Relaxed structures: Ge0.875Sn0.125/Si0.75Ge0.125Sn0.125 on Si0.59Ge0.41(001)

Each layer is strained to the substrate's lattice, and an alloy is one quasirandom cell.

Bulk Si0.75Ge0.125Sn0.125, strained in its (001) plane (4 Ge, 24 Si and 4 Sn atoms), relaxed in r2SCAN+rVV10:
32
Lattice="7.8079 0 0 0 7.8079 0 0 0 11.2898" pbc="T T T"
Sn 3.88 0.009 0.712
Si 3.865 3.88 0.718
Si 0.015 3.781 0.838
Si 0.02 0.142 0.853
Si 1.946 3.866 2.138
Si 5.848 3.902 2.093
Si 5.938 0 2.222
Si 1.869 0.035 2.271
Si 1.941 1.994 3.548
Si 1.942 5.813 3.505
Si 5.875 5.817 3.506
Ge 5.875 1.99 3.563
Si 3.861 2.067 4.835
Si 3.903 5.732 4.825
Si 0.058 1.971 4.956
Ge 0.013 5.83 4.959
Si 0.067 0.036 6.333
Sn 3.857 0.018 6.278
Si 0.029 3.861 6.335
Si 3.876 3.871 6.288
Si 5.858 3.792 7.58
Ge 5.963 0.127 7.717
Si 1.947 3.878 7.716
Si 1.868 0.016 7.854
Si 1.998 5.811 9.075
Sn 5.788 5.799 9.087
Si 1.921 1.99 9.184
Ge 5.894 2.034 9.197
Si 3.877 2.067 10.506
Si 0.032 1.985 10.647
Si 3.768 5.726 10.568
Sn 0.104 5.854 10.731

A superlattice of the two layers (49 Ge, 37 Si and 10 Sn atoms), relaxed in r2SCAN:
96
Lattice="7.8079 0 0 0 7.8079 0 0 0 34.7887" pbc="T T T"
Ge 3.921 3.93 0.701
Ge 7.783 3.914 0.736
Ge 3.911 7.782 0.728
Ge 7.798 7.791 0.697
Ge 1.949 3.944 2.123
Ge 5.853 3.923 2.204
Ge 1.936 7.765 2.161
Ge 5.871 7.78 2.189
Ge 1.881 1.974 3.504
Ge 5.932 1.944 3.611
Ge 1.964 5.826 3.65
Ge 5.846 5.854 3.695
Ge 0.055 1.974 5.084
Sn 3.855 1.964 5.118
Ge 0.024 5.831 5.104
Ge 3.884 5.822 5.164
Ge 0.106 7.801 6.503
Ge 0.031 3.909 6.601
Ge 3.777 7.725 6.634
Ge 3.892 3.959 6.733
Sn 5.882 0.049 8.055
Ge 5.905 3.885 8.084
Ge 1.904 7.76 8.147
Ge 1.922 3.934 8.166
Ge 1.881 1.938 9.558
Ge 5.952 2.045 9.634
Ge 1.935 5.853 9.692
Sn 5.845 5.795 9.788
Ge 0.033 1.956 11.142
Sn 3.895 1.97 11.169
Ge 3.779 5.831 11.305
Ge 0.106 5.856 11.255
Ge 0.051 3.893 12.632
Ge 0.025 0.008 12.658
Ge 3.855 3.948 12.821
Ge 3.883 7.753 12.77
Ge 5.93 3.929 14.113
Ge 5.892 7.767 14.148
Ge 1.874 3.896 14.213
Ge 1.919 7.802 14.199
Ge 5.978 1.958 15.533
Ge 1.839 1.947 15.625
Ge 5.907 5.831 15.642
Ge 1.905 5.844 15.666
Ge 3.911 5.744 17.044
Sn 3.936 2.057 17.063
Ge 7.786 1.932 17.174
Ge 7.803 5.872 17.176
Si 7.8 3.915 18.546
Si 7.798 7.795 18.625
Si 3.917 4 18.661
Sn 3.919 7.713 18.674
Si 1.907 3.937 19.935
Si 5.908 3.957 19.962
Si 1.826 7.788 20.091
Si 5.989 7.766 20.116
Si 1.908 2.003 21.314
Ge 5.916 1.999 21.389
Si 1.916 5.814 21.393
Si 5.908 5.817 21.43
Si 3.85 2.071 22.62
Si 3.899 5.731 22.695
Si 0.077 1.976 22.808
Ge 0.024 5.831 22.88
Sn 3.851 0.041 24.124
Si 3.871 3.852 24.13
Si 0.076 0.052 24.215
Si 0.037 3.848 24.218
Si 5.851 3.782 25.444
Ge 5.959 0.138 25.589
Si 1.956 3.87 25.588
Si 1.874 0.026 25.734
Si 1.998 5.808 26.95
Sn 5.787 5.795 26.961
Si 1.921 1.998 27.068
Ge 5.894 2.042 27.083
Si 3.873 2.071 28.383
Si 0.036 2.003 28.543
Si 3.762 5.726 28.45
Sn 0.108 5.837 28.628
Sn 3.867 0.018 29.878
Si 3.855 3.873 29.89
Si 0.028 0.15 30.02
Si 0.023 3.776 30.075
Si 5.808 3.895 31.286
Si 5.933 0.014 31.366
Si 1.982 3.852 31.377
Si 1.868 0.058 31.458
Si 5.835 5.845 32.647
Si 1.964 5.844 32.69
Si 1.961 1.972 32.822
Ge 5.833 1.969 32.753
Ge 7.788 5.824 34.039
Si 3.915 5.867 34.047
Si 0.001 1.976 34.142
Si 3.892 1.944 34.16
